Relaxed point defects in CuNi3Al4 (Im-3m)

Each is one defect in a periodic cell, named by the atoms that it adds and removes. Nearby atoms may have rearranged, and its site needn't be the most stable one. Unless it was free, the lattice is the bulk crystal's, which may come from another functional.

One Cu vacancy (Al32Cu7Ni24), relaxed in r2SCAN:
63
Lattice="5.7662 5.7662 -5.7662 5.7662 5.7662 5.7662 5.7662 -5.7662 5.7662" pbc="T T T"
Al 4.371 4.371 -4.371
Cu 2.883 2.883 -2.883
Ni 5.766 2.907 -2.907
Ni 5.766 5.766 -2.849
Al 1.395 1.395 -1.395
Al 4.33 1.449 -1.449
Al 7.202 1.449 -1.449
Al 4.317 4.317 -1.436
Al 7.215 4.317 -1.436
Al 7.215 7.215 -1.436
Ni 2.917 0 0
Cu 5.766 0 0
Ni 8.615 0 0
Ni 2.859 2.859 0
Ni 5.766 2.883 0
Ni 8.673 2.859 0
Cu 5.766 5.766 0
Ni 8.649 5.766 0
Ni 8.673 8.673 0
Al 1.395 -1.395 1.395
Al 4.33 -1.449 1.449
Al 7.202 -1.449 1.449
Al 1.395 1.395 1.395
Al 4.33 1.449 1.449
Al 7.202 1.449 1.449
Al 10.138 1.395 1.395
Al 4.317 4.317 1.436
Al 7.215 4.317 1.436
Al 10.083 4.33 1.449
Al 7.215 7.215 1.436
Al 10.083 7.202 1.449
Ni 5.766 5.766 2.849
Cu 2.883 -2.883 2.883
Ni 5.766 -2.907 2.907
Ni 2.859 0 2.859
Ni 5.766 0 2.883
Ni 8.673 0 2.859
Cu 2.883 2.883 2.883
Ni 5.766 2.907 2.907
Cu 8.649 2.883 2.883
Ni 11.532 2.859 2.859
Ni 8.625 5.766 2.907
Ni 11.532 5.766 2.883
Al 4.317 -1.436 4.317
Al 7.215 -1.436 4.317
Al 4.317 1.436 4.317
Al 7.215 1.436 4.317
Al 10.083 1.449 4.33
Al 10.096 4.317 4.317
Al 12.969 4.317 4.317
Al 4.371 -4.371 4.371
Al 4.371 4.371 4.371
Al 7.161 4.371 4.371
Ni 5.766 -2.849 5.766
Cu 5.766 0 5.766
Ni 8.649 0 5.766
Ni 5.766 2.849 5.766
Ni 8.625 2.907 5.766
Ni 11.532 2.883 5.766
Al 7.215 -1.436 7.215
Al 7.215 1.436 7.215
Al 10.083 1.449 7.202
Ni 8.673 0 8.673
